Relaxed crystal structures

CaFeAl2 (Cmcm), relaxed in r2SCAN:
{"group": "Cmcm", "cell": {"a": 4.084, "b": 10.626, "c": 7.188}, "sites": [["Fe", "4c", 0, 0.2183, 0.25], ["Al", "8f", 0, 0.3372, 0.5607], ["Ca", "4c", 0, 0.9426, 0.25]]}

LaCo2Al (Pmmn), relaxed in r2SCAN:
{"group": "Pmmn", "origin": 2, "cell": {"a": 4.202, "b": 6.714, "c": 5.612}, "sites": [["La", "2a", 0.25, 0.25, 0.1202], ["Co", "4e", 0.25, 0.0715, 0.5676], ["Al", "2b", 0.25, 0.75, 0.3549]]}

LaCo2Al (Pmmn), no spin, relaxed in r2SCAN:
{"group": "Pmmn", "origin": 2, "cell": {"a": 4.153, "b": 6.816, "c": 5.263}, "sites": [["La", "2a", 0.25, 0.25, 0.1281], ["Co", "4e", 0.25, 0.0664, 0.5841], ["Al", "2b", 0.25, 0.75, 0.3808]]}

FeGa2Al (Cmcm), relaxed in r2SCAN:
{"group": "Cmcm", "cell": {"a": 3.301, "b": 8.768, "c": 7.966}, "sites": [["Fe", "4c", 0, 0.2423, 0.25], ["Ga", "8f", 0, 0.3559, 0.5487], ["Al", "4c", 0, 0.9564, 0.25]]}

MnGa2Al (P-1), relaxed in r2SCAN:
{"group": "P-1", "cell": {"a": 3.732, "b": 4.825, "c": 7.513, "alpha": 74.72, "beta": 76.11, "gamma": 68.73}, "sites": [["Mn", "2i", 0.1221, 0.4416, 0.3085], ["Ga", "2i", 0.3729, 0.3155, 0.9397], ["Ga", "2i", 0.3757, 0.8025, 0.4394], ["Al", "2i", 0.1276, 0.9403, 0.7989]]}

MnGa2Al (C2/m), no spin, relaxed in r2SCAN:
{"group": "C2/m", "cell": {"a": 8.908, "b": 3.2, "c": 8.147, "beta": 110.78}, "sites": [["Mn", "4i", 0.1245, 0, 0.2005], ["Ga", "4i", 0.378, 0, 0.5636], ["Ga", "4i", 0.3819, 0, 0.0487], ["Al", "4i", 0.1415, 0, 0.7151]]}

MgFeAl2 (Cmcm), relaxed in r2SCAN:
{"group": "Cmcm", "cell": {"a": 3.743, "b": 9.319, "c": 7.408}, "sites": [["Fe", "4c", 0, 0.2427, 0.25], ["Al", "8f", 0, 0.3486, 0.5616], ["Mg", "4c", 0, 0.9502, 0.25]]}
